Relaxed structures from a DFT study of atomic Cl adsorbed on bare tetragonal SrTiO3(001), SrO-ended

They can include metastable forms and reference structures, such as a clean host or a free molecule. Learned potentials proposed many of the starting structures, and made any amorphous part.

A slab (ClO56Sr24Ti16, net moment 1 μB), relaxed in r2SCAN+rVV10 with the first 40 atoms held:
97
Lattice="11.0046 0 0 0 11.0046 0 0 0 25" pbc="T T F"
O 5.495 0.001 5
O 10.998 0.001 5
O 2.754 2.752 5
O 8.257 2.752 5
O 5.495 5.503 5
O 10.998 5.503 5
O 2.754 8.255 5
O 8.257 8.255 5
Sr 2.751 0.003 5.193
Sr 8.253 0.003 5.193
Sr 5.499 2.754 5.193
Sr 11.001 2.754 5.193
Sr 2.751 5.505 5.193
Sr 8.253 5.505 5.193
Sr 5.499 8.256 5.193
Sr 11.001 8.256 5.193
Ti 5.501 0.002 6.918
Ti 11.003 0.002 6.918
Ti 2.749 2.753 6.918
Ti 8.252 2.753 6.918
Ti 5.501 5.505 6.918
Ti 11.003 5.505 6.918
Ti 2.749 8.256 6.918
Ti 8.252 8.256 6.918
O 4.061 1.313 6.957
O 9.564 1.313 6.957
O 1.31 1.441 6.95
O 6.812 1.441 6.95
O 4.188 4.064 6.958
O 9.69 4.064 6.958
O 1.437 4.192 6.951
O 6.939 4.192 6.951
O 4.061 6.816 6.957
O 9.564 6.816 6.957
O 1.31 6.943 6.95
O 6.812 6.943 6.95
O 4.188 9.567 6.958
O 9.69 9.567 6.958
O 1.437 9.694 6.951
O 6.939 9.694 6.951
O 5.499 0.001 8.913
Sr 8.253 0.01 8.92
Sr 5.506 2.7 8.923
Sr 0 2.755 8.925
O 2.796 2.804 8.925
O 8.24 2.768 8.913
O -0.001 5.502 8.913
Sr 2.701 5.503 8.932
Sr 8.302 5.503 8.927
O 2.759 8.248 8.914
O 8.222 8.226 8.921
Sr 0.002 8.259 8.923
Sr 5.495 8.308 8.929
Sr 2.756 11.003 8.92
O 10.99 10.991 8.895
O 5.481 5.481 8.953
O 1.446 1.292 10.79
Ti 5.487 5.494 10.815
O 9.551 9.704 10.848
Ti 0.006 0.014 10.885
Ti 5.502 0.019 10.94
O 6.967 1.285 10.867
O 4.216 1.47 10.889
O 9.704 1.451 10.857
Ti 8.241 2.76 10.929
O 6.775 4.038 10.91
O 1.309 4.064 10.878
O 9.556 4.202 10.883
Ti 0.008 5.508 10.928
O 1.437 6.815 10.873
O 6.94 6.784 10.923
O 4.199 6.945 10.901
O 9.697 6.948 10.88
Ti 2.753 8.253 10.927
Ti 8.262 8.276 10.932
O 6.796 9.55 10.885
O 1.298 9.557 10.861
O 4.05 9.712 10.886
Ti 2.742 2.747 10.956
O 4.073 4.232 11.1
Sr 8.276 0.014 12.649
Sr 0.003 8.282 12.645
Sr 2.712 0.005 12.656
Sr 10.999 2.732 12.658
Sr 8.321 5.517 12.693
Sr 5.497 8.308 12.688
O 0.003 0.007 12.804
O 5.515 0.016 12.838
O 2.594 2.599 12.8
Sr 5.504 2.732 12.763
O 8.27 2.724 12.826
O 0.01 5.512 12.838
Sr 2.685 5.525 12.776
O 2.72 8.267 12.828
O 8.296 8.294 12.825
O 5.828 5.808 12.855
Cl 4.55 4.585 14.859

A slab (ClO56Sr24Ti16, net moment 1 μB), relaxed in r2SCAN+rVV10 with the first 40 atoms held:
97
Lattice="11.0046 0 0 0 11.0046 0 0 0 25" pbc="T T F"
O 5.495 0.001 5
O 10.998 0.001 5
O 2.754 2.752 5
O 8.257 2.752 5
O 5.495 5.503 5
O 10.998 5.503 5
O 2.754 8.255 5
O 8.257 8.255 5
Sr 2.751 0.003 5.193
Sr 8.253 0.003 5.193
Sr 5.499 2.754 5.193
Sr 11.001 2.754 5.193
Sr 2.751 5.505 5.193
Sr 8.253 5.505 5.193
Sr 5.499 8.256 5.193
Sr 11.001 8.256 5.193
Ti 5.501 0.002 6.918
Ti 11.003 0.002 6.918
Ti 2.749 2.753 6.918
Ti 8.252 2.753 6.918
Ti 5.501 5.505 6.918
Ti 11.003 5.505 6.918
Ti 2.749 8.256 6.918
Ti 8.252 8.256 6.918
O 4.061 1.313 6.957
O 9.564 1.313 6.957
O 1.31 1.441 6.95
O 6.812 1.441 6.95
O 4.188 4.064 6.958
O 9.69 4.064 6.958
O 1.437 4.192 6.951
O 6.939 4.192 6.951
O 4.061 6.816 6.957
O 9.564 6.816 6.957
O 1.31 6.943 6.95
O 6.812 6.943 6.95
O 4.188 9.567 6.958
O 9.69 9.567 6.958
O 1.437 9.694 6.951
O 6.939 9.694 6.951
O 5.499 0.017 8.914
Sr 8.247 0.008 8.92
O 0.054 0.052 8.925
Sr 5.552 2.748 8.928
O 8.247 2.746 8.912
Sr 10.95 2.759 8.923
O 0.018 5.497 8.913
O 5.477 5.48 8.921
Sr 8.259 5.506 8.92
Sr 2.748 5.553 8.927
O 8.233 8.238 8.895
Sr 0 8.257 8.925
O 2.743 8.253 8.913
Sr 5.504 8.258 8.922
Sr 2.748 10.958 8.932
O 2.722 2.729 8.953
Ti 2.739 2.74 10.816
O 9.54 9.705 10.786
Ti 5.498 0.005 10.926
O 6.96 1.301 10.89
O 4.192 1.454 10.901
O 9.723 1.471 10.889
Ti 8.268 2.754 10.938
O 1.282 4.026 10.912
O 6.794 4.046 10.884
O 4.028 4.195 10.917
O 9.534 4.222 10.862
Ti 0.006 5.494 10.93
Ti 5.521 5.515 10.932
O 1.45 6.806 10.887
O 6.952 6.802 10.853
O 4.196 6.951 10.88
O 9.704 6.959 10.858
Ti 2.753 8.264 10.928
Ti 8.264 8.262 10.885
O 1.308 9.565 10.879
O 6.801 9.554 10.86
O 4.059 9.697 10.87
Ti 10.997 10.999 10.956
O 1.48 1.325 11.104
Sr 8.264 5.527 12.649
Sr 5.528 8.26 12.645
Sr 5.554 2.749 12.687
Sr 2.764 5.573 12.694
Sr 10.981 8.252 12.659
Sr 8.253 10.968 12.656
O 8.268 2.772 12.837
Sr 10.979 2.752 12.764
O 5.537 5.546 12.824
O 10.971 5.522 12.827
O 2.761 8.27 12.838
O 8.26 8.264 12.804
Sr 2.774 10.941 12.776
O 10.846 10.853 12.8
O 5.511 10.977 12.828
O 3.056 3.082 12.852
Cl 1.835 1.805 14.857
